Relaxed structures from a DFT study of the gas-phase silylation TiCpCl3 + SiH4 → Ti(SiH3)Cl3 + CpH

They can include metastable forms and fragments. Learned potentials proposed many of the starting structures.

The products' complex (5 C, 3 Cl, 9 H, 1 Si and 1 Ti atoms, singlet), relaxed in ωB97X-D3(BJ):
19
pbc="F F F"
Ti 0.368 0.935 0.876
C 0.237 0.033 -1.813
H 0.762 0.964 -2.047
C 0.813 -1.12 -1.386
H 1.876 -1.28 -1.197
C -0.24 -2.186 -1.282
H -0.023 -3.007 -1.99
C -1.503 -1.462 -1.657
H -2.492 -1.925 -1.665
C -1.215 -0.181 -1.972
H -1.923 0.589 -2.283
Cl 2.55 1.112 0.667
Cl -0.6 -0.79 1.824
Cl -0.857 2.623 0.225
Si 0.599 1.937 3.155
H 1.235 3.276 3.048
H -0.29 -2.644 -0.28
H 1.446 1.051 3.996
H -0.744 2.076 3.779
